TaCuBr2F (Pmmm)

TaCuBr2F was derived from VCuBr2F (P2/m; itself a randomly generated crystal) by replacing V by Ta.

Structure relaxed by r2SCAN in the program VASP. Relaxed separately: PBEsol (Quantum ESPRESSO) and the machine-learned potential PET-OMat-S.

Computing times, on virtual CPUs of a shared Intel Xeon server
Method | k-points | One run
r2SCAN (VASP) | 10×10×5 | not given
r2SCAN (GPAW) | 10×10×5 | 5.8 min on 8 CPUs
PBEsol (Quantum ESPRESSO) | 10×10×5 | not given
rSCAN (GPAW) | 10×10×5 | 4.8 min on 8 CPUs
PET-OMat-S | n/a | under 1 s on 1 CPU
One run is the wall time to compute the 5-atom cell from scratch, at fixed geometry with those k-points, plus any analysis of its bands, orbitals and charges, which differs between methods.

The cell's proportions changed by 51% as it relaxed. A machine-learned potential finds that this structure, once disturbed, distorts and gains at least 301 meV per atom. The formation energy's elemental references include the Br2 molecule. The density of states is a broadened average over interpolated bands, and can be 20% or more from the value at the Fermi level itself. A review of the runs doubts the band gap and density of states, as a missing or small moment may come from starting with too little spin, or none.

The crystal is orthorhombic (Pmmm). Its primitive cell in extended XYZ format, in Å:
5
Lattice="4.036 0 -0.6323 0 3.1445 0 -2.6817 0 9.2815" pbc="T T T"
F 0 1.572 0
Ta 2.018 1.572 -0.316
Cu 0.677 1.572 4.325
Br -0.983 0 6.925
Br 2.338 0 1.724

Property | Method and value
Formation energy (eV/atom) | r2SCAN gives −0.712, PBEsol gives −0.625
Volume per atom (Å³) | r2SCAN gives 22.49, PBEsol gives 20.44, PET-OMat-S gives 23.17
Density of states at E_F (states/eV per atom) | r2SCAN gives 0.52, PBEsol gives 0.55

It has no band gap in r2SCAN, and the states at the Fermi level are mainly Ta d.

At 0 K, PET-OMat-S finds it unstable, with imaginary vibration at the zone centre (down to 33i cm⁻¹).